Relaxed surfaces of CoGa2Cu2 (I4/mmm)

Miller indices refer to the conventional cell with roughly a = 2.9 Å, c = 14.8 Å. A slab's termination, or an adsorbate's site, needn't be the most stable one. Unless it was free, the lattice is the bulk crystal's, which may come from another functional.

A (105) slab (6 Co, 12 Cu and 12 Ga atoms, net moment 5.4 μB), relaxed in r2SCAN:
30
Lattice="2.9335 0 0 -1.4668 10.1774 0 0 0 24.3633" pbc="T T F"
Ga 0 5.732 6.874
Ga 0 1.759 7.068
Co 1.467 3.744 7.148
Cu 1.467 7.754 7.096
Cu 0 9.839 7.17
Ga 0 3.765 9.097
Cu 1.467 5.821 9.058
Cu 0 7.893 9.109
Ga 1.467 9.985 9.181
Co 1.467 1.798 9.259
Cu 0 5.787 11.083
Ga 0 1.664 11.229
Cu 1.467 3.743 11.161
Ga 1.467 7.815 11.171
Co 0 9.814 11.178
Ga 1.467 5.615 13.135
Cu 0 3.536 13.202
Co 0 7.643 13.185
Ga 1.467 9.642 13.192
Cu 1.467 1.492 13.281
Co 0 5.482 15.104
Ga 1.467 7.472 15.183
Cu 0 1.458 15.306
Ga 1.467 3.515 15.266
Cu 0 9.564 15.255
Co 0 3.536 17.216
Cu 0 7.618 17.194
Ga 1.467 5.52 17.296
Cu 1.467 9.703 17.268
Ga 1.467 1.547 17.49
